Relaxed structures from a DFT study of these cases:
- a Si dangling bond (backed by three O) with P in place of the Si near the interface of SiO2 on Si(001)
- a Si dangling bond (backed by three O) near the interface of SiO2 on Si(001)

They can include metastable forms and reference structures, such as a clean host or a free molecule. Learned potentials proposed many of the starting structures, and made any amorphous part.

A periodic cell (H5O86PSi165, charge -2), relaxed in r2SCAN:
257
Lattice="12.1738 0 0 0 12.1738 0 -0.3008 0.1299 29.8115" pbc="T T T"
O 5.975 6.07 0.083
Si 9.354 11.251 0.119
O 3.807 1.394 0.185
Si 2.452 8.953 0.403
Si 2.26 0.925 0.541
O 10.411 10.086 0.471
Si 4.489 5.558 0.64
Si 11.728 7.679 0.626
Si 7.11 10.574 0.634
Si 5.28 1.924 0.698
Si 11.903 3.904 0.73
Si 7.456 6.617 0.682
Si 9.553 3.287 0.883
O 9.887 0.315 0.996
Si 2.317 10.985 1.677
Si 3.516 7.345 1.818
Si 6.107 0.087 1.928
Si 1.118 2.435 1.948
Si 7.196 8.594 1.93
Si 10.907 9.429 1.922
Si 8.412 4.965 2.038
Si 12.103 5.868 1.972
Si 4.819 3.74 2.068
Si 9.659 1.402 2.21
Si 4.165 11.562 3.146
Si 1.758 6.645 3.25
Si 5.32 8.01 3.238
Si 0.508 10.418 3.159
Si 2.918 3.139 3.312
Si 9.036 9.094 3.327
Si 7.807 0.693 3.43
Si 11.577 1.789 3.446
Si 6.639 4.289 3.412
Si 10.252 5.553 3.383
Si 1.122 8.55 4.541
Si 3.543 1.222 4.567
Si 5.99 6.185 4.648
Si 4.749 9.804 4.634
Si 10.881 3.681 4.695
Si 2.363 4.92 4.719
Si 8.437 10.963 4.67
Si 12.123 12.112 4.72
Si 7.204 2.484 4.792
Si 9.649 7.344 4.756
Si 1.776 0.611 6.021
Si 5.333 1.832 6.028
Si 4.198 5.53 6.042
Si 11.52 7.972 6.02
Si 2.928 9.154 5.979
Si 6.591 10.366 6.017
Si 10.259 11.557 6.049
Si 9.065 3.075 6.082
Si 0.525 4.307 6.055
Si 7.8 6.734 6.066
Si 9.666 1.23 7.4
Si 1.144 2.455 7.374
Si 4.775 3.678 7.378
Si 8.43 4.904 7.418
Si -0.073 6.139 7.393
Si 3.567 7.355 7.378
Si 7.203 8.56 7.41
Si 10.876 9.755 7.423
Si 2.356 10.966 7.378
Si 5.988 12.195 7.38
Si 7.822 0.636 8.742
Si 2.958 3.076 8.745
Si 4.17 11.574 8.747
Si 11.492 1.858 8.751
Si 6.598 4.271 8.758
Si 10.272 5.518 8.754
Si 1.751 6.728 8.751
Si 5.388 7.934 8.769
Si 9.039 9.142 8.778
Si 0.53 10.393 8.761
Si -0.075 0.052 10.126
Si 3.562 1.245 10.104
Si 7.231 2.459 10.124
Si 10.898 3.693 10.117
Si 2.37 4.9 10.12
Si 5.987 6.091 10.144
Si 9.636 7.3 10.142
Si 1.122 8.548 10.103
Si 4.784 9.764 10.123
Si 8.435 10.995 10.112
Si 1.747 0.659 11.491
Si 5.392 1.842 11.458
Si 9.061 3.1 11.473
Si 0.567 4.273 11.481
Si 4.169 5.491 11.528
Si 7.814 6.67 11.519
Si 11.477 7.919 11.463
Si 2.951 9.136 11.454
Si 6.608 10.393 11.471
Si 10.259 11.622 11.464
Si 9.681 1.295 12.832
Si -0.035 6.099 12.822
Si 7.186 8.542 12.794
Si 10.83 9.759 12.776
Si 2.335 10.96 12.78
Si 5.998 12.221 12.838
Si 1.187 2.481 12.903
Si 4.807 3.635 12.855
Si 8.451 4.859 12.934
Si 3.534 7.341 12.862
Si 8.988 9.189 14.134
Si 0.497 10.319 14.101
Si 4.144 11.551 14.149
Si 7.831 0.741 14.181
Si 11.499 1.894 14.23
Si 10.361 5.505 14.213
Si 5.375 7.972 14.18
Si 3.054 3.002 14.301
Si 6.578 4.214 14.293
Si 1.737 6.692 14.266
Si -0.103 12.142 15.432
Si 5.985 6.156 15.502
Si 9.722 7.399 15.46
Si 8.371 11.056 15.452
Si 2.507 4.885 15.61
Si 1.052 8.546 15.572
Si 4.773 9.776 15.568
Si 3.587 1.099 15.654
Si 10.93 3.701 15.659
Si 7.154 2.38 15.774
Si 7.946 6.579 16.672
Si 10.278 11.431 16.736
Si 1.767 0.093 16.819
Si 2.827 9.36 16.833
Si 6.442 10.914 16.79
Si 8.893 3.548 16.903
Si 0.696 4.306 16.94
Si 11.254 8.47 16.902
Si 5.541 1.021 17.024
Si 4.31 5.564 17.022
O 8.301 5.06 17.18
O 10.736 9.96 17.305
O 2.329 10.824 17.369
O 0.41 5.761 17.625
H 4.804 4.361 17.761
H 10.029 0.148 17.903
O 7.838 7.598 17.951
O 1.232 0.759 18.215
O 1.079 3.357 18.227
O 3.058 8.423 18.181
O 6.891 10.148 18.196
O 11.363 7.843 18.415
O 9.239 3.103 18.454
Si 4.133 7.293 18.648
Si 7.018 8.664 18.83
Si 11.723 6.344 18.851
O 10.38 5.478 19.027
O 5.522 8.073 18.995
Si 1.579 2.074 19.064
Si 4.625 1.327 19.234
O 3.188 2.121 19.297
Si 9.661 4.16 19.611
O 4.432 12.015 19.947
O 3.693 6.705 20.128
O 5.624 2.183 20.198
O 0.437 6.332 20.188
O 7.815 8.807 20.233
O 8.384 4.662 20.446
O 0.771 1.985 20.47
O 10.734 3.426 20.541
O 6.057 5.768 20.836
P 3.334 11.39 21.007
O 8.005 1.498 21.08
H 2.36 8.011 21.07
O 8.695 11.157 21.125
O 10.584 0.872 21.153
Si 11.524 2.202 21.2
Si 4.674 6.398 21.395
Si 6.556 2.06 21.51
Si 7.259 4.956 21.54
Si 8.119 9.703 21.539
Si 9.098 0.449 21.649
Si 0.545 6.925 21.677
O 4.243 10.263 21.734
O 1.748 7.995 21.813
O 3.344 0.368 22.148
O 6.725 3.544 22.138
O 11.328 7.645 22.064
O 4.993 7.78 22.169
O 3.989 5.282 22.346
O 6.735 9.823 22.357
O 9.212 9.049 22.515
O 5.872 1.09 22.628
Si 5.226 9.319 22.602
O 11.767 2.644 22.741
O 0.756 5.651 22.653
O 7.777 5.865 22.779
O 3.896 2.691 23.136
Si 4.341 1.141 23.173
O 9.963 4.579 23.214
Si 10.399 8.243 23.225
O 9.006 0.531 23.267
Si 3.865 4.235 23.574
Si 10.985 3.507 23.864
Si 8.954 5.662 23.872
O 9.743 7.048 24.113
Si 1.063 5.288 24.188
O 11.293 9.157 24.226
O 4.965 9.452 24.203
O 2.44 4.474 24.286
O 11.28 0.236 24.458
O 4.224 0.444 24.636
Si 9.828 0.929 24.592
O 5.03 4.503 24.675
O 10.071 2.518 24.754
O -0.107 4.313 24.758
O 1.681 11.986 24.941
O 1.134 6.655 25.029
O 4.811 7.052 25.096
O 8.382 5.117 25.27
Si 5.429 8.506 25.443
O 7.056 8.496 25.585
Si 0.21 12.16 25.599
Si 3.077 12.266 25.73
Si 4.936 5.625 25.843
Si 11.174 9.381 25.837
O 9.048 0.433 25.891
O 9.579 9.428 26.087
O -0.251 10.755 26.301
O 0.316 1.324 26.547
Si 1.112 7.37 26.479
O 2.256 8.515 26.486
O 11.858 8.134 26.63
Si 8.063 9.26 26.614
O 2.908 1.384 26.701
Si 7.734 5.074 26.747
O 3.655 5.278 26.742
O 6.268 5.753 26.735
O 3.316 10.99 26.686
O 7.441 10.745 26.803
O 4.81 8.953 26.874
O 7.428 3.55 27.168
Si 3.317 9.472 27.247
Si 8.261 12.089 27.185
Si 1.564 1.923 27.448
O 1.764 3.545 27.59
O 1.37 6.201 27.587
O 7.25 1.035 27.736
Si 2.475 5.008 27.808
O 8.718 5.869 27.759
O 8.156 8.457 28.006
Si 7.264 2.514 28.396
O 9.308 11.722 28.355
Si 8.729 7.148 28.8
O 3.004 9.393 28.828
O 1.275 1.203 28.866
H -0.168 4.264 29.128
O 5.87 2.607 29.223
H 6.037 10.5 29.189
O 8.545 2.798 29.326
O 3.17 5.157 29.257
O 10.266 7.429 29.299
O 0.662 8.457 29.781

A periodic cell (H5O86PSi165), relaxed in r2SCAN:
257
Lattice="12.1738 0 0 0 12.1738 0 -0.3008 0.1299 29.8115" pbc="T T T"
O 0.973 8.329 -0.003
O 5.982 6.07 0.101
Si 9.365 11.251 0.109
O 3.821 1.389 0.21
Si 2.468 8.955 0.397
Si 2.27 0.924 0.532
O 10.424 10.09 0.476
Si 4.492 5.552 0.634
Si 11.735 7.679 0.63
Si 7.121 10.566 0.629
Si 5.298 1.924 0.7
Si 11.915 3.91 0.728
Si 7.468 6.619 0.673
Si 9.567 3.285 0.891
O 9.883 0.306 1.01
Si 2.329 10.984 1.679
Si 3.525 7.342 1.817
Si 6.121 0.08 1.925
Si 1.122 2.433 1.943
Si 7.21 8.59 1.933
Si 10.914 9.433 1.921
Si 8.42 4.966 2.034
Si 12.109 5.869 1.98
Si 4.827 3.738 2.07
Si 9.668 1.396 2.217
Si 4.179 11.561 3.146
Si 5.33 8.009 3.24
Si 0.521 10.418 3.163
Si 2.923 3.14 3.314
Si 1.772 6.642 3.256
Si 9.047 9.094 3.331
Si 7.811 0.689 3.434
Si 11.588 1.782 3.447
Si 6.649 4.285 3.411
Si 10.255 5.555 3.386
Si 1.13 8.549 4.542
Si 3.549 1.22 4.563
Si 5.997 6.179 4.643
Si 4.755 9.804 4.629
Si 10.882 3.678 4.693
Si 2.369 4.918 4.721
Si 8.447 10.961 4.671
Si -0.044 12.11 4.723
Si 7.209 2.482 4.789
Si 9.657 7.343 4.76
Si 1.783 0.609 6.02
Si 5.335 1.834 6.022
Si 0.525 4.306 6.048
Si 4.205 5.529 6.04
Si 11.527 7.971 6.021
Si 2.933 9.156 5.975
Si 6.598 10.368 6.013
Si 10.265 11.556 6.049
Si 9.069 3.072 6.08
Si 7.805 6.736 6.061
Si 9.672 1.228 7.401
Si 1.145 2.454 7.371
Si 4.778 3.676 7.384
Si 8.431 4.902 7.415
Si -0.071 6.135 7.394
Si 3.569 7.353 7.381
Si 7.207 8.559 7.412
Si 10.881 9.755 7.421
Si 2.359 10.965 7.384
Si 5.987 12.194 7.381
Si 7.824 0.637 8.737
Si 11.496 1.856 8.747
Si 2.958 3.078 8.743
Si 6.602 4.271 8.761
Si 10.272 5.521 8.752
Si 1.755 6.725 8.752
Si 5.391 7.938 8.771
Si 9.044 9.144 8.777
Si 0.531 10.392 8.762
Si 4.174 11.572 8.751
Si -0.076 0.052 10.123
Si 3.562 1.245 10.097
Si 7.233 2.457 10.119
Si 10.898 3.691 10.112
Si 2.372 4.897 10.117
Si 5.988 6.091 10.138
Si 9.636 7.302 10.14
Si 1.123 8.547 10.099
Si 4.785 9.764 10.122
Si 8.434 10.997 10.106
Si 2.949 9.136 11.45
Si 1.746 0.659 11.488
Si 5.391 1.844 11.452
Si 9.062 3.101 11.473
Si 0.567 4.275 11.48
Si 4.17 5.492 11.526
Si 7.815 6.674 11.516
Si 11.477 7.922 11.464
Si 6.609 10.395 11.47
Si 10.256 11.626 11.463
Si 9.677 1.297 12.832
Si -0.037 6.099 12.821
Si 7.186 8.545 12.796
Si 10.828 9.763 12.772
Si 2.333 10.96 12.777
Si 5.993 12.222 12.838
Si 1.185 2.481 12.9
Si 4.808 3.635 12.858
Si 8.446 4.859 12.931
Si 3.53 7.345 12.861
Si 8.989 9.193 14.128
Si 0.496 10.321 14.092
Si 4.138 11.552 14.146
Si 7.825 0.746 14.174
Si 11.494 1.901 14.222
Si 10.356 5.506 14.204
Si 5.372 7.974 14.174
Si 3.051 3.008 14.296
Si 6.579 4.218 14.294
Si 1.735 6.696 14.259
Si 8.366 11.061 15.445
Si -0.104 12.147 15.423
Si 5.978 6.16 15.5
Si 9.718 7.4 15.45
Si 3.586 1.1 15.647
Si 2.504 4.889 15.608
Si 1.047 8.548 15.567
Si 4.771 9.777 15.561
Si 10.926 3.705 15.659
Si 7.147 2.384 15.772
Si 7.941 6.589 16.669
Si 10.276 11.437 16.731
Si 1.764 0.102 16.818
Si 2.825 9.356 16.83
Si 6.44 10.917 16.789
Si 8.889 3.55 16.909
Si 0.693 4.317 16.946
Si 11.25 8.463 16.9
Si 5.532 1.03 17.027
Si 4.305 5.568 17.023
O 8.293 5.063 17.147
O 10.729 9.957 17.271
O 2.328 10.828 17.339
O 0.408 5.776 17.612
H 4.792 4.345 17.73
H 10.032 0.155 17.895
O 7.84 7.614 17.936
O 1.231 0.766 18.207
O 1.076 3.355 18.213
O 3.055 8.417 18.168
O 6.891 10.153 18.185
O 11.354 7.844 18.409
O 9.227 3.109 18.453
Si 4.134 7.296 18.656
Si 7.02 8.672 18.832
Si 11.721 6.345 18.854
O 10.381 5.47 19.003
O 5.523 8.08 18.971
Si 1.579 2.078 19.066
Si 4.622 1.328 19.248
O 3.19 2.13 19.276
Si 9.662 4.162 19.617
O 4.419 12.012 19.931
O 3.699 6.704 20.126
O 5.629 2.182 20.193
O 0.437 6.334 20.183
O 7.817 8.815 20.227
O 8.388 4.675 20.443
O 0.775 1.988 20.467
O 10.743 3.427 20.53
O 6.061 5.777 20.832
P 3.332 11.388 21.017
O 10.586 0.874 21.146
O 8.01 1.504 21.074
H 2.361 8.03 21.075
O 8.695 11.162 21.119
Si 11.526 2.202 21.202
Si 4.678 6.4 21.402
Si 6.562 2.063 21.509
Si 7.261 4.963 21.541
Si 8.124 9.708 21.542
Si 9.1 0.452 21.648
Si 0.548 6.926 21.678
O 4.255 10.275 21.74
O 1.742 8.004 21.81
O 3.348 0.38 22.138
O 6.726 3.549 22.13
O 11.326 7.634 22.063
O 4.988 7.787 22.164
O 3.996 5.283 22.349
O 6.741 9.819 22.358
O 9.222 9.053 22.509
O 5.876 1.091 22.623
O 0.772 5.65 22.648
Si 5.231 9.322 22.608
O 11.768 2.648 22.739
O 7.778 5.869 22.781
O 3.903 2.694 23.136
Si 4.346 1.145 23.172
O 9.968 4.585 23.21
Si 10.404 8.242 23.225
O 9.008 0.537 23.264
Si 3.872 4.236 23.579
Si 10.988 3.513 23.863
Si 8.958 5.666 23.87
O 9.741 7.054 24.116
Si 1.071 5.289 24.186
O 11.301 9.154 24.225
O 4.973 9.451 24.209
O 2.449 4.477 24.294
O 11.279 0.238 24.462
O 4.227 0.443 24.632
Si 9.829 0.936 24.589
O 5.038 4.502 24.679
O 10.074 2.524 24.753
O -0.101 4.316 24.755
O 1.684 11.992 24.94
O 1.14 6.655 25.029
O 4.82 7.05 25.107
O 8.39 5.118 25.271
Si 5.436 8.506 25.448
O 7.063 8.494 25.596
Si 0.213 12.16 25.597
Si 3.08 12.269 25.726
Si 4.946 5.621 25.848
Si 11.182 9.381 25.834
O 9.045 0.444 25.89
O 9.588 9.432 26.091
O -0.243 10.755 26.301
Si 1.116 7.37 26.476
O 2.26 8.515 26.494
O 0.318 1.321 26.553
O 11.863 8.134 26.635
Si 8.073 9.263 26.613
O 2.914 1.386 26.702
Si 7.746 5.073 26.744
O 6.276 5.743 26.747
O 3.317 10.995 26.689
O 3.669 5.273 26.755
O 7.448 10.746 26.817
O 4.817 8.957 26.88
O 7.455 3.549 27.18
Si 3.322 9.477 27.241
Si 8.268 12.092 27.182
Si 1.568 1.925 27.439
O 1.764 3.545 27.601
O 1.378 6.204 27.592
O 7.261 1.031 27.76
Si 2.478 5.008 27.804
O 8.728 5.869 27.764
O 8.172 8.466 28.015
Si 7.284 2.514 28.402
O 9.321 11.728 28.355
Si 8.74 7.151 28.79
O 3.014 9.399 28.831
O 1.287 1.207 28.868
H -0.157 4.277 29.13
O 5.894 2.617 29.243
H 6.031 10.479 29.198
O 8.563 2.794 29.343
O 3.167 5.152 29.267
O 10.271 7.422 29.318

A periodic cell (H5O86PSi165), relaxed in HSE06:
257
Lattice="12.1738 0 0 0 12.1738 0 -0.3008 0.1299 29.8115" pbc="T T T"
O 0.97 8.333 0.03
O 5.986 6.082 0.131
Si 9.37 11.264 0.133
O 3.827 1.378 0.252
Si 2.465 8.959 0.413
O 10.433 10.116 0.514
Si 2.274 0.924 0.562
Si 4.495 5.56 0.644
Si 5.304 1.919 0.724
Si 7.47 6.628 0.698
Si 11.729 7.687 0.653
Si 7.13 10.572 0.657
Si 11.913 3.914 0.766
Si 9.567 3.298 0.927
O 9.869 0.331 1.022
Si 2.331 10.984 1.702
Si 3.524 7.346 1.83
Si 10.916 9.44 1.947
Si 6.123 0.079 1.952
Si 1.123 2.435 1.969
Si 12.106 5.878 2.004
Si 7.211 8.596 1.958
Si 4.827 3.743 2.079
Si 8.42 4.978 2.063
Si 9.664 1.404 2.241
Si 0.526 10.418 3.185
Si 4.18 11.56 3.164
Si 2.927 3.145 3.328
Si 1.774 6.646 3.271
Si 5.328 8.013 3.254
Si 6.646 4.289 3.425
Si 10.255 5.562 3.408
Si 9.048 9.096 3.352
Si 7.811 0.691 3.458
Si 11.589 1.781 3.464
Si 3.55 1.223 4.572
Si 1.133 8.55 4.558
Si 4.755 9.804 4.644
Si 10.882 3.68 4.703
Si 2.37 4.921 4.732
Si 5.995 6.183 4.653
Si 8.447 10.962 4.688
Si -0.044 12.11 4.738
Si 7.207 2.486 4.802
Si 9.658 7.347 4.779
Si 1.785 0.612 6.027
Si 5.333 1.836 6.03
Si 4.205 5.532 6.048
Si 11.529 7.974 6.032
Si 2.934 9.157 5.986
Si 6.598 10.369 6.023
Si 9.069 3.076 6.086
Si 0.525 4.308 6.054
Si 7.802 6.738 6.07
Si 10.265 11.557 6.061
Si 9.67 1.231 7.404
Si 1.145 2.457 7.373
Si 4.777 3.678 7.388
Si 8.431 4.904 7.419
Si -0.07 6.135 7.398
Si 3.569 7.354 7.388
Si 7.206 8.56 7.418
Si 10.881 9.756 7.429
Si 2.358 10.968 7.389
Si 5.986 12.196 7.385
Si 7.823 0.639 8.736
Si 11.495 1.859 8.746
Si 2.957 3.079 8.743
Si 6.601 4.271 8.76
Si 10.272 5.521 8.751
Si 1.755 6.725 8.753
Si 5.39 7.938 8.774
Si 9.043 9.144 8.778
Si 0.531 10.396 8.764
Si 4.173 11.574 8.752
Si -0.077 0.056 10.118
Si 3.56 1.246 10.093
Si 7.232 2.458 10.114
Si 10.897 3.692 10.107
Si 2.371 4.897 10.113
Si 5.987 6.09 10.134
Si 9.635 7.301 10.136
Si 1.122 8.548 10.094
Si 4.784 9.766 10.117
Si 8.433 10.998 10.101
Si 5.39 1.845 11.444
Si 2.947 9.137 11.44
Si 1.743 0.662 11.48
Si 9.061 3.101 11.464
Si 0.567 4.274 11.472
Si 4.169 5.491 11.518
Si 7.814 6.671 11.509
Si 11.476 7.922 11.454
Si 6.608 10.397 11.46
Si 10.255 11.628 11.454
Si 9.675 1.298 12.821
Si 4.804 3.635 12.848
Si -0.038 6.098 12.806
Si 3.529 7.344 12.845
Si 7.185 8.546 12.777
Si 10.828 9.765 12.757
Si 2.33 10.961 12.761
Si 5.994 12.224 12.825
Si 1.184 2.481 12.891
Si 8.443 4.856 12.92
Si 8.986 9.197 14.105
Si 0.496 10.32 14.075
Si 4.136 11.555 14.123
Si 7.822 0.75 14.161
Si 11.492 1.9 14.208
Si 10.355 5.502 14.185
Si 1.734 6.694 14.239
Si 5.371 7.974 14.151
Si 3.049 3.009 14.285
Si 6.575 4.214 14.28
Si 9.716 7.401 15.418
Si 8.367 11.062 15.423
Si -0.105 12.143 15.404
Si 5.975 6.161 15.476
Si 1.05 8.545 15.544
Si 4.769 9.78 15.528
Si 3.584 1.095 15.626
Si 10.924 3.705 15.641
Si 2.499 4.892 15.591
Si 7.138 2.382 15.76
Si 7.94 6.595 16.637
Si 10.278 11.427 16.709
Si 1.766 0.093 16.794
Si 2.832 9.352 16.802
Si 6.436 10.917 16.755
Si 8.882 3.556 16.887
Si 0.692 4.309 16.93
Si 11.249 8.454 16.867
Si 5.523 1.018 17.01
Si 4.305 5.567 16.997
O 8.293 5.069 17.108
O 10.733 9.947 17.235
O 2.333 10.82 17.306
O 0.404 5.755 17.616
H 4.791 4.341 17.696
H 10.036 0.135 17.88
O 7.844 7.624 17.898
O 3.075 8.412 18.133
O 6.877 10.15 18.149
O 1.239 0.75 18.186
O 1.088 3.33 18.175
O 9.207 3.12 18.432
O 11.345 7.83 18.371
Si 4.146 7.292 18.632
Si 11.708 6.341 18.84
Si 7.024 8.675 18.8
O 5.536 8.068 18.946
Si 1.58 2.063 19.043
O 10.37 5.467 18.995
Si 4.612 1.3 19.244
O 3.189 2.114 19.263
Si 9.652 4.159 19.601
O 4.389 11.996 19.939
O 3.713 6.705 20.104
O 5.633 2.138 20.182
O 0.41 6.347 20.175
O 7.824 8.832 20.19
O 0.763 1.979 20.436
O 8.39 4.67 20.443
O 10.732 3.406 20.498
O 6.075 5.786 20.833
H 2.358 8.022 21.037
P 3.32 11.381 21.039
O 10.582 0.867 21.144
O 8.005 1.483 21.095
O 8.701 11.154 21.131
Si 11.521 2.195 21.179
Si 4.683 6.397 21.385
Si 6.554 2.044 21.507
Si 7.261 4.951 21.537
Si 8.119 9.7 21.521
Si 9.104 0.442 21.661
Si 0.538 6.954 21.66
O 1.722 8.043 21.754
O 4.243 10.27 21.755
O 6.711 3.537 22.101
O 11.324 7.656 22.062
O 3.352 0.371 22.155
O 4.969 7.78 22.161
O 4.001 5.271 22.318
O 6.73 9.802 22.324
O 9.2 9.031 22.492
O 5.867 1.095 22.635
O 0.784 5.689 22.635
Si 5.225 9.311 22.604
O 11.767 2.653 22.71
O 7.771 5.832 22.794
O 3.897 2.694 23.14
Si 4.34 1.147 23.185
O 9.97 4.579 23.211
Si 10.386 8.241 23.219
O 9.03 0.528 23.277
Si 3.874 4.242 23.559
Si 11 3.511 23.846
Si 8.958 5.651 23.876
O 9.73 7.046 24.099
Si 1.079 5.306 24.165
O 11.267 9.156 24.228
O 4.992 9.438 24.207
O 2.455 4.497 24.268
O 11.293 0.243 24.484
O 4.22 0.457 24.649
Si 9.844 0.937 24.601
O 10.097 2.524 24.745
O -0.085 4.32 24.721
O 5.037 4.518 24.657
O 1.15 6.658 25.027
O 1.686 11.995 24.963
O 4.819 7.056 25.136
O 8.412 5.113 25.288
Si 5.437 8.511 25.464
O 7.059 8.508 25.629
Si 0.218 12.154 25.621
Si 3.08 12.275 25.746
Si 4.948 5.614 25.845
Si 11.177 9.372 25.838
O 9.061 0.457 25.906
O 9.59 9.418 26.12
O -0.244 10.742 26.303
Si 1.125 7.367 26.473
O 2.26 8.517 26.508
O 0.325 1.303 26.59
O 11.871 8.126 26.625
Si 8.075 9.271 26.641
O 2.916 1.386 26.727
O 6.282 5.727 26.734
O 3.311 11 26.706
Si 7.755 5.074 26.756
O 3.682 5.238 26.754
O 7.468 10.761 26.835
O 4.808 8.973 26.886
O 7.466 3.557 27.21
Si 8.289 12.104 27.201
Si 3.315 9.483 27.255
Si 1.573 1.92 27.468
O 1.768 3.541 27.626
O 1.396 6.197 27.581
O 7.289 1.045 27.779
Si 2.492 5.002 27.808
O 8.719 5.886 27.777
O 8.167 8.477 28.043
Si 7.295 2.522 28.429
O 9.33 11.733 28.379
Si 8.737 7.16 28.809
O 3.002 9.403 28.843
O 1.298 1.212 28.899
H -0.164 4.275 29.166
H 6.039 10.485 29.229
O 5.903 2.599 29.267
O 3.181 5.17 29.266
O 10.263 7.43 29.346
O 8.562 2.821 29.377
